Relaxed point defects in La2Ni2In (Cmmm)

Each is one defect in a periodic cell, named by the atoms that it adds and removes. Nearby atoms may have rearranged, and its site needn't be the most stable one. Unless it was free, the lattice is the bulk crystal's, which may come from another functional.

One interstitial H atom (HIn2La4Ni4), relaxed in r2SCAN with the lattice free:
11
Lattice="4.0991 -0.0013 3.8931 -4.0991 0.0013 3.8931 -6.1462 -7.3307 0" pbc="T T T"
Ni -4.098 -4.494 1.819
Ni -2.051 -3.035 2.04
In -2.05 -0.039 2.081
La -2.157 -5.382 3.816
La -6.069 -5.295 3.816
H -2.047 -2.964 3.816
La -4.256 -2.09 3.816
La 0.158 -2.086 3.816
Ni -2.051 -3.035 5.592
In -2.05 -0.039 5.551
Ni -4.098 -4.494 5.814
